Relaxed structures: Pm-3m HoRh(111) on P63/mmc Ru(0001)

1 cell of HoRh(111) on 3 of Ru(0001), with [1-10] along [1-100]; the film is strained by −2.0% and −2.0% in the plane and +2.4% along its normal. The learned potential PET-MAD placed the film on the substrate, for up to three pairs of terminations. DFT then relaxed up to 6 Å on each side of the interface, with the rest of the substrate held and the rest of the film rigid, and the same atoms of each slab alone.

The interface (6 Ho, 6 Rh and 18 Ru atoms), relaxed in r2SCAN+rVV10:
30
Lattice="0 4.6751 0 -4.0487 -2.3375 0 0 0 38.4" pbc="T T F"
Ru -4.048 -0.78 7.439
Ru -2.698 1.557 7.439
Ru -1.349 3.895 7.439
Ru -2.699 -1.558 9.491
Ru -1.349 0.78 9.491
Ru 0 3.117 9.491
Ru -2.7 1.557 11.642
Ru -0.001 1.557 11.642
Ru -1.35 3.895 11.642
Ru -1.353 0.778 13.794
Ru -2.701 3.114 13.795
Ru -0.001 3.116 13.793
Ru -4.048 -0.782 15.891
Ru -2.7 1.555 15.934
Ru -1.349 3.893 15.922
Ru -2.692 -1.544 17.979
Ru -1.333 0.763 17.979
Ru -0.019 3.107 17.981
Rh -1.342 -0.765 20.171
Ho -2.691 1.572 20.637
Rh -4.044 -0.771 21.89
Ho -1.342 -0.772 22.84
Rh -2.693 1.563 23.812
Ho -4.046 -0.781 24.784
Rh -1.348 3.895 25.787
Ho -2.696 1.557 26.778
Rh -4.046 -0.781 27.845
Ho -1.348 3.894 28.807
Rh -2.699 1.556 29.727
Ho -4.047 -0.78 30.837

The strained slab of Pm-3m HoRh(111) alone (6 Ho and 6 Rh atoms), relaxed in r2SCAN+rVV10:
12
Lattice="0 4.6751 0 -4.0487 -2.3375 0 0 0 24" pbc="T T F"
Rh -1.349 -0.774 6.797
Ho -2.699 1.563 7.203
Rh -0.002 1.56 8.33
Ho -1.35 -0.775 9.353
Rh -2.7 1.561 10.312
Ho -0.001 1.562 11.293
Rh -1.349 -0.771 12.304
Ho -2.697 1.566 13.295
Rh -4.046 -0.772 14.362
Ho -1.349 -0.772 15.325
Rh -2.699 1.565 16.244
Ho -4.048 -0.771 17.354

The interface (6 Ho, 6 Rh and 18 Ru atoms), relaxed in r2SCAN+rVV10:
30
Lattice="0 4.6751 0 -4.0487 -2.3375 0 0 0 38.4" pbc="T T F"
Ru -4.048 -0.78 7.561
Ru -2.698 1.557 7.561
Ru -1.349 3.895 7.561
Ru -2.699 -1.558 9.613
Ru -1.349 0.78 9.613
Ru 0 3.117 9.613
Ru -2.7 1.557 11.765
Ru -0.001 1.557 11.765
Ru -1.35 3.895 11.765
Ru -4.048 0.777 13.917
Ru -1.349 0.776 13.914
Ru -2.7 3.114 13.915
Ru -2.693 1.554 16.028
Ru -1.345 3.895 16.02
Ru -4.042 -0.787 16.064
Ru -1.414 0.717 18.114
Ru -2.599 3.067 18.113
Ru 0 3.199 18.098
Ho -4.038 -0.756 20.278
Rh -1.336 -0.758 20.977
Ho -2.688 1.572 22.091
Rh -4.038 -0.77 23.146
Ho -1.337 -0.772 24.082
Rh -2.685 1.566 25.041
Ho -4.03 -0.767 26.074
Rh -1.33 3.906 27.074
Ho -2.679 1.569 28.057
Rh -4.028 -0.769 29.089
Ho -1.329 3.904 30.288
Rh -2.678 1.56 30.687

The strained slab of Pm-3m HoRh(111) alone (6 Ho and 6 Rh atoms), relaxed in r2SCAN+rVV10:
12
Lattice="0 4.6751 0 -4.0487 -2.3375 0 0 0 24" pbc="T T F"
Ho -4.026 -0.774 6.811
Rh -1.325 3.904 7.863
Ho -2.674 1.565 8.767
Rh -4.024 -0.773 9.714
Ho -1.325 3.902 10.749
Rh -2.672 1.567 11.726
Ho -4.02 -0.767 12.736
Rh -1.32 3.907 13.736
Ho -2.669 1.569 14.719
Rh -4.018 -0.769 15.751
Ho -1.319 3.904 16.95
Rh -2.667 1.561 17.349
